Relaxed structures: Ni(001) on TaN(110) (rock salt structure)

The metal film is strained to fit the substrate, and the learned potential PET-MAD placed it. DFT then relaxed the substrate's upper half and the film's two nearest planes, with the rest of the film rigid.

The substrate's slab alone (24 N and 24 Ta atoms), relaxed in r2SCAN+rVV10:
48
Lattice="3.1021 4.387 0 -9.3063 4.387 0 0 0 25.9437" pbc="T T F"
N -3.102 2.274 5.5
N 0 2.274 5.5
N -6.204 6.661 5.5
N -3.102 6.661 5.5
Ta 0 0.008 5.679
Ta -6.204 4.395 5.679
Ta -3.102 4.395 5.679
Ta 0 4.395 5.679
Ta -4.653 2.477 6.866
Ta -1.551 2.477 6.866
Ta 1.551 2.477 6.866
Ta -4.653 6.864 6.866
N -7.755 4.756 7.075
N -4.653 4.756 7.075
N -1.551 4.756 7.075
N 1.551 4.756 7.075
Ta 0 0 8.581
N -3.102 2.193 8.581
N 0 2.193 8.581
Ta -6.204 4.387 8.581
Ta -3.102 4.387 8.581
Ta 0 4.387 8.581
N -6.204 6.58 8.581
N -3.102 6.581 8.581
Ta -4.652 2.476 10.031
Ta -1.552 2.492 10.039
Ta 1.55 2.484 10.028
Ta -4.651 6.875 10.039
N -7.756 4.687 10.102
N -1.551 4.686 10.106
N -4.654 4.667 10.185
N 1.55 4.671 10.186
N -3.118 2.37 11.61
N 0.02 2.376 11.608
N -6.22 6.76 11.604
N -3.088 6.755 11.61
Ta 0.061 0.186 11.874
Ta -6.268 4.573 11.872
Ta -3.053 4.568 11.882
Ta -0.049 4.575 11.884
N -4.658 4.58 13.026
N 1.554 4.597 13.027
Ta -1.546 2.615 13.076
Ta -7.755 6.538 13.103
Ta -1.555 6.556 13.096
Ta -4.656 7.001 13.079
N -7.756 4.577 13.525
N -1.551 4.588 13.51

The substrate's slab alone (24 N and 24 Ta atoms), relaxed in r2SCAN+rVV10:
48
Lattice="3.1021 4.387 0 -9.3063 4.387 0 0 0 25.9437" pbc="T T F"
N -3.102 2.274 5.5
N 0 2.274 5.5
N -6.204 6.661 5.5
N -3.102 6.661 5.5
Ta 0 0.008 5.679
Ta -6.204 4.395 5.679
Ta -3.102 4.395 5.679
Ta 0 4.395 5.679
Ta -4.653 2.477 6.866
Ta -1.551 2.477 6.866
Ta 1.551 2.477 6.866
Ta -4.653 6.864 6.866
N -7.755 4.756 7.075
N -4.653 4.756 7.075
N -1.551 4.756 7.075
N 1.551 4.756 7.075
Ta 0 0 8.581
N -3.102 2.193 8.581
N 0 2.193 8.581
Ta -6.204 4.387 8.581
Ta -3.102 4.387 8.581
Ta 0 4.387 8.581
N -6.204 6.58 8.581
N -3.102 6.581 8.581
Ta -4.65 2.457 10.078
Ta -1.551 2.457 10.078
Ta 1.554 2.457 10.078
N -7.756 4.666 10.104
N -4.655 4.666 10.104
N -1.552 4.666 10.104
N 1.549 4.666 10.104
Ta -4.653 6.844 10.078
N -3.102 2.113 11.581
N 0 2.113 11.579
N -6.204 6.5 11.581
N -3.102 6.5 11.579
Ta -0.003 0.003 11.814
Ta -6.207 4.39 11.814
Ta -3.105 4.39 11.814
Ta -0.003 4.39 11.814
Ta -4.654 2.448 12.99
Ta -1.551 2.448 12.99
Ta 1.551 2.448 12.99
Ta -4.653 6.835 12.99
N -7.757 4.592 13.18
N -4.655 4.592 13.18
N -1.553 4.592 13.18
N 1.55 4.592 13.18

The strained film alone (36 Ni atoms), relaxed in r2SCAN+rVV10:
36
Lattice="3.1021 4.387 0 -9.3063 4.387 0 0 0 25.9437" pbc="T T F"
Ni -0.824 1.475 15.374
Ni -3.237 1.963 15.374
Ni 1.933 3.425 15.374
Ni -0.479 3.912 15.374
Ni -2.892 4.4 15.374
Ni -5.305 4.887 15.374
Ni -7.718 5.375 15.374
Ni -2.547 6.837 15.374
Ni -4.96 7.324 15.374
Ni 0.555 2.45 17.043
Ni -1.858 2.937 17.043
Ni -4.271 3.425 17.043
Ni -6.684 3.912 17.043
Ni -9.096 4.4 17.043
Ni 0.899 4.887 17.043
Ni -1.513 5.375 17.043
Ni -3.926 5.862 17.043
Ni -6.339 6.349 17.043
Ni -0.825 1.474 18.807
Ni -3.237 1.961 18.807
Ni 1.933 3.424 18.807
Ni -0.48 3.911 18.807
Ni -2.893 4.399 18.807
Ni -5.306 4.886 18.807
Ni -7.718 5.374 18.807
Ni -2.548 6.836 18.807
Ni -4.961 7.323 18.807
Ni 0.554 2.449 20.541
Ni -1.859 2.936 20.541
Ni -4.271 3.424 20.541
Ni -6.684 3.911 20.541
Ni -9.097 4.399 20.541
Ni 0.899 4.886 20.541
Ni -1.514 5.374 20.541
Ni -3.927 5.861 20.541
Ni -6.34 6.349 20.541
